Relaxed structures: amorphous Co77Y13Fe10

A learned potential made each cell by melting and quenching, and DFT then relaxed it at 0 K.

A cell of the glass, with its volume free (77 Co, 10 Fe and 13 Y atoms), relaxed in r2SCAN:
100
Lattice="11.0196 0 0 0 11.0196 0 0 0 11.0196" pbc="T T T"
Co 1.676 3.044 0.027
Co 6.127 9.566 0.007
Co 7.704 6.135 0.11
Co 7.557 0.461 0.239
Co 5.645 2.58 0.156
Fe 3.701 10.296 0.32
Co 1.228 9.773 0.463
Co 3.707 4.21 0.692
Co 1.122 5.311 0.652
Co 3.534 1.627 1.017
Co 9.971 9.7 1.054
Co 10.802 3.415 1.411
Co 9.819 5.57 1.515
Co 6.622 7.678 1.486
Y 7.863 3.077 1.564
Co 5.661 0.576 1.685
Co 1.168 1.37 1.697
Fe 5.658 5.217 1.666
Co 8.921 7.703 1.837
Co 2.808 6.113 1.921
Co 0.52 7.502 2.114
Co 5.028 9.285 2.108
Co 7.657 9.968 2.058
Fe 2.665 8.605 2.188
Co 4.971 2.983 2.351
Co 2.284 3.541 2.434
Co 9.542 0.638 2.457
Co 0.898 10.383 2.718
Co 7.618 5.871 2.82
Co 3.584 0.039 2.923
Co 0.718 5.18 3.1
Fe 4.857 7.201 3.202
Co 9.824 9.23 3.315
Co 9.384 4.362 3.351
Fe 10.961 2.576 3.519
Co 4.041 5.014 3.657
Co 9.957 6.787 3.764
Fe 7.43 8.071 3.804
Co 6.179 1.551 3.881
Co 5.997 10.276 3.894
Fe 2.082 1.547 3.957
Fe 6.325 4.128 4.096
Co 2.343 6.813 4.059
Co 4.053 2.698 4.345
Co 0.882 8.635 4.271
Co 3.614 9.051 4.35
Co 8.285 10.643 4.341
Co 10.684 0.091 4.686
Co 1.957 4.044 4.8
Co 6.165 6.303 5.066
Co 1.994 10.577 5.098
Co 4.412 0.379 5.234
Y 8.536 2.565 5.184
Fe 8.464 5.686 5.192
Co 10.603 4.422 5.299
Co 0.541 6.44 5.463
Co 4.039 6.966 5.615
Co 0.433 2.022 5.739
Co 4.511 4.555 5.938
Co 6.941 0.432 6.05
Y 9.544 8.545 6.023
Co 5.749 2.506 6.053
Co 2.111 8.267 6.243
Y 5.841 8.879 6.308
Co 2.455 5.611 6.495
Co 9.242 0.483 6.566
Co 6.887 4.531 6.633
Y 2.943 2.267 6.852
Co 3.418 10.072 6.978
Co 7.618 6.851 7.111
Co 0.717 4.192 7.257
Co 9.249 4.964 7.293
Co 5.283 0.631 7.612
Co 10.214 2.444 7.646
Co 5.288 6.091 7.702
Y 0.706 10.74 7.693
Co 3.654 7.732 7.955
Co 5.202 3.668 8.154
Y 0.562 7.072 8.277
Y 7.434 2.385 8.685
Y 7.9 10.145 8.659
Fe 3.384 0.293 8.918
Co 1.175 2.422 8.902
Co 7.366 5.243 8.893
Co 8.86 7.222 9.024
Co 4.901 9.457 9.015
Y 2.811 4.945 9.164
Co 6.487 7.549 9.24
Co 2.368 9.116 9.43
Co 3.842 2.466 9.705
Co 10.554 9.169 9.82
Y 10.076 4.495 9.886
Co 5.446 0.576 10.1
Co 5.657 4.657 10.278
Co 1.898 0.71 10.489
Y 10.219 1.095 10.605
Co 8.252 8.632 10.842
Co 1.588 7.519 10.949
Co 10.298 7.212 11
Y 4.365 7.283 10.954

A cell of the glass, with its volume free (77 Co, 10 Fe and 13 Y atoms), relaxed in r2SCAN:
100
Lattice="11.0218 0 0 0 11.0218 0 0 0 11.0218" pbc="T T T"
Co 2.854 1.499 0.179
Co 0.196 4.662 0.184
Co 5.548 9.183 0.174
Co 6.618 0.468 0.417
Y 4.535 6.446 0.393
Fe 7.908 9.557 0.449
Fe 5.059 2.168 0.724
Co 0.388 0.84 0.789
Co 9.184 5.408 0.965
Co 9.213 7.802 1.19
Co 4.39 0.021 1.33
Co 9.875 2.702 1.345
Co 1.429 3.01 1.268
Co 3.687 3.891 1.425
Co 1.952 5.556 1.602
Co 0.149 9.242 1.74
Co 9.326 0.254 1.88
Co 7.07 5.875 1.85
Co 10.968 6.685 2.028
Co 2.053 7.893 2.031
Co 7.65 1.858 2.103
Fe 4.265 8.88 2.139
Co 5.906 3.838 2.264
Co 2.096 10.776 2.269
Co 6.622 8.025 2.474
Co 10.868 4.398 2.6
Co 3.146 1.856 2.696
Co 6.589 10.383 2.652
Co 8.353 4.026 2.805
Co 8.942 9.294 2.943
Co 5.527 1.523 2.991
Co 0.764 2.027 3.253
Co 2.16 4.055 3.431
Fe 10.986 10.747 3.53
Y 4.157 6.348 3.601
Co 9.5 2.252 3.719
Co 4.2 10.808 3.682
Co 1.205 6.222 3.937
Co 4.366 3.491 3.98
Y 9 6.699 3.983
Co 0.309 8.353 3.953
Co 2.594 9.105 3.977
Co 6.612 5.142 4.069
Co 8.368 0.36 4.29
Co 6.932 2.626 4.44
Co 5.275 8.863 4.401
Co 2.201 0.501 4.617
Co 7.511 9.188 4.793
Co 6.132 0.145 5.078
Co 2.32 2.693 5.396
Y 10.904 4.13 5.406
Co 9.723 9.648 5.399
Fe 0.081 1.199 5.467
Co 4.388 1.574 5.459
Fe 6.617 7.046 5.541
Co 2.513 5.16 5.646
Co 7.994 4.35 5.72
Co 2.148 7.544 5.656
Fe 1.02 9.785 5.823
Co 3.735 9.949 5.945
Co 8.89 2.075 6.056
Y 5.138 4.489 6.304
Fe 4.309 7.647 6.386
Co 6.006 9.232 6.73
Co 6.572 2.018 6.752
Co 7.724 10.956 6.866
Y 10.839 7.164 6.969
Co 8.341 6.215 7.074
Co 8.312 8.588 7.106
Co 10.099 0.114 7.199
Co 5.181 0.277 7.484
Co 2.008 3.715 7.526
Co 0.011 2.399 7.642
Y 2.253 0.628 7.704
Co 9.453 4.198 7.744
Co 2.112 8.812 7.753
Co 7.245 3.774 8.053
Y 2.822 6.253 8.343
Co 8.735 1.841 8.381
Co 4.318 9.17 8.447
Co 0.024 9.513 8.52
Y 6.302 6.787 8.57
Co 0.402 4.695 8.835
Co 8.76 10.471 9.048
Co 6.683 1.153 9.103
Y 4.353 2.97 9.055
Fe 6.619 9.688 9.113
Co 8.885 8.091 9.394
Co 10.833 0.756 9.459
Co 9.132 5.731 9.553
Co 1.292 2.564 9.783
Co 4.69 0.161 9.911
Fe 9.986 3.088 9.973
Y 0.386 7.257 10.425
Co 2.396 4.465 10.501
Y 2.404 9.723 10.672
Co 8.825 1.074 10.783
Y 7.316 3.711 10.815
Co 10.173 9.887 10.828
Co 7.379 7.202 11.017

A cell of the glass, with its volume free (77 Co, 10 Fe and 13 Y atoms), relaxed in r2SCAN:
100
Lattice="11.0099 0 0 0 11.0099 0 0 0 11.0099" pbc="T T T"
Y 8.593 5.794 0.014
Co 0.356 0.755 0.146
Co 0.655 4.953 0.141
Co 0.001 9.504 0.488
Fe 0.339 7.185 0.558
Co 2.956 1.609 0.707
Co 2.414 8.453 0.707
Y 9.601 2.722 0.836
Co 6.897 3.277 0.753
Y 6.986 8.503 0.751
Co 4.169 10.442 0.786
Co 4.609 3.701 0.85
Fe 7.212 0.512 1.171
Co 4.42 7.216 1.349
Co 2.356 4.058 1.364
Co 1.764 10.515 1.715
Co 9.495 8.084 1.84
Co 6.382 5.587 1.872
Co 2.264 6.399 2.08
Co 5.318 1.399 2.174
Co 0.805 8.342 2.572
Co 5.491 9.86 2.617
Co 4.28 5.339 2.784
Y 10.775 5.39 2.831
Co 3.323 8.774 2.799
Co 7.849 2.034 2.9
Co 8.15 4.369 2.939
Y 9.7 10.733 2.856
Co 3.465 0.305 3.045
Y 1.13 2.044 2.971
Co 3.669 2.864 3.003
Co 5.957 3.481 3.029
Co 8.046 6.736 3.147
Co 5.699 7.449 3.319
Co 7.48 9.034 3.599
Co 6.806 0.343 3.937
Co 2.409 4.625 3.984
Co 1.588 9.901 4.037
Co 9.726 3.023 4.123
Co 6.535 5.324 4.463
Co 4.799 1.599 4.712
Co 4.556 4.031 4.938
Y 9.869 7.891 4.906
Co 4.436 6.401 4.953
Co 2.435 0.646 5.147
Co 7.175 2.977 5.102
Y 1.908 7.17 5.096
Co 9.023 5.111 5.245
Y 4.636 9.62 5.184
Co 8.828 1.275 5.296
Co 0.596 4.147 5.294
Co 10.875 10.454 5.455
Co 0.302 1.747 5.612
Co 8.159 10.12 5.64
Co 2.685 2.784 5.774
Y 6.94 7.464 6.221
Co 6.552 0.674 6.257
Co 2.786 4.939 6.691
Fe 5.483 2.843 6.795
Co 9.711 3.338 6.764
Fe 7.469 4.533 6.936
Co 5.284 5.184 6.896
Co 4.038 0.889 6.957
Co 0.191 5.537 7.05
Co 4.169 7.375 7.05
Fe 10.015 0.621 7.25
Y 1.979 9.921 7.329
Co 7.898 2.105 7.527
Co 9.161 9.152 7.484
Co 0.946 3.054 7.559
Co 10.985 7.943 7.566
Fe 5.86 10.038 7.803
Fe 9.092 6.212 7.954
Co 2.152 7.009 8.053
Co 5.892 1.288 8.517
Co 8.13 10.899 8.57
Fe 4.117 5.681 8.787
Co 6.644 6.163 8.773
Co 1.343 1.119 8.875
Co 1.723 4.934 8.934
Co 7.406 8.395 8.867
Y 3.475 2.956 8.969
Co 8.335 3.86 9.087
Co 10.517 4.157 9.113
Co 9.938 1.791 9.243
Co 10.748 10.336 9.167
Co 3.912 0.237 9.284
Co 6.073 3.77 9.275
Co 0.006 6.432 9.361
Y 4.33 8.426 9.638
Co 1.216 8.386 9.675
Fe 9.585 8.394 9.902
Co 7.625 1.764 10.045
Co 6.346 10.575 10.101
Co 2.104 10.425 10.363
Co 1.099 2.831 10.462
Fe 5.273 1.597 10.83
Co 5.397 5.657 10.803
Co 2.848 6.07 10.783
Co 9.054 10.812 10.81

A cell of the glass, with its volume free (77 Co, 10 Fe and 13 Y atoms), relaxed in r2SCAN:
100
Lattice="11.0074 0 0 0 11.0074 0 0 0 11.0074" pbc="T T T"
Co 5.324 1.117 0.128
Co 0.119 3.904 0.177
Co 8.712 4.466 0.172
Co 2.455 3.848 0.262
Co 1.477 10.43 0.42
Co 10.449 6.152 0.491
Co 6.373 7.387 0.522
Co 8.688 8.734 0.641
Co 6.016 9.725 0.564
Co 7.579 0.419 0.796
Co 9.259 2.184 0.811
Co 1.917 6.254 0.781
Co 4.053 8.154 0.902
Co 0.09 8.43 0.876
Co 9.902 10.749 1.285
Co 3.807 2.641 1.841
Y 0.913 1.797 2.075
Y 6.759 3.187 2.063
Co 1.37 4.555 2.219
Co 2.098 8.112 2.229
Co 9.864 3.987 2.34
Y 4.343 5.523 2.256
Y 8.022 6.281 2.33
Y 3.589 10.679 2.357
Co 6.247 0.615 2.635
Co 0.079 6.564 2.643
Co 5.899 8.389 2.587
Co 0.816 9.941 2.646
Co 7.831 9.863 2.667
Co 9.74 8.474 2.785
Co 8.667 1.394 2.998
Co 2.122 6.313 3.749
Co 4.731 1.857 3.8
Co 3.923 7.857 3.814
Co 9.872 10.669 3.805
Fe 0.187 4.457 4.214
Co 8.574 3.581 4.343
Co 1.117 0.289 4.505
Co 10.493 2.101 4.471
Co 9.607 6.105 4.529
Fe 8.008 8.179 4.459
Y 2.686 3.387 4.633
Co 5.964 6.913 4.578
Co 6.935 1.795 4.683
Co 5.652 4.142 4.744
Y 5.615 10.079 4.82
Co 2.815 9.458 4.948
Y 0.217 8.364 5.049
Co 3.161 0.732 5.334
Co 7.609 5.417 5.345
Co 3.823 5.974 5.417
Co 8.254 10.267 5.539
Co 1.38 5.945 5.858
Co 8.837 1.557 6.037
Co 4.969 1.911 6.128
Co 10.447 10.873 6.107
Co 0.902 1.91 6.396
Co 4.865 7.916 6.432
Fe 6.925 3.375 6.633
Y 10.029 4.067 6.831
Co 5.827 5.79 6.79
Fe 2.499 8.026 6.802
Co 1.674 10.549 6.839
Co 6.757 0.676 6.911
Co 4.319 4.003 6.89
Co 1.869 4.259 7.25
Y 8.564 7.293 7.31
Co 6.706 9.307 7.274
Fe 2.912 1.977 7.57
Co 3.338 6.037 7.939
Co 0.53 6.741 7.865
Fe 0.006 9.261 7.877
Y 4.241 10.475 7.917
Co 8.732 10.471 7.894
Fe 10.495 1.116 8.156
Co 8.072 2 8.226
Fe 5.361 2.167 8.643
Co 5.525 4.624 8.821
Fe 7.836 4.558 8.807
Co 1.105 2.891 9.041
Fe 1.649 0.167 9.128
Co 3.361 3.781 9.082
Y 5.453 7.6 9.161
Co 10.153 5.362 9.283
Co 6.626 0.12 9.39
Co 1.52 5.264 9.511
Co 9.627 2.998 9.603
Co 7.825 9.113 9.605
Co 10.18 7.714 9.676
Y 2.048 8.176 9.785
Co 8.928 0.629 10.011
Co 10.545 9.992 10.027
Co 3.061 1.605 10.345
Co 7.16 2.639 10.287
Co 8.22 6.619 10.274
Co 0.138 1.352 10.512
Co 3.873 5.748 10.475
Co 3.826 10.286 10.677
Co 4.813 3.402 10.875
Co 6.442 5.138 10.924
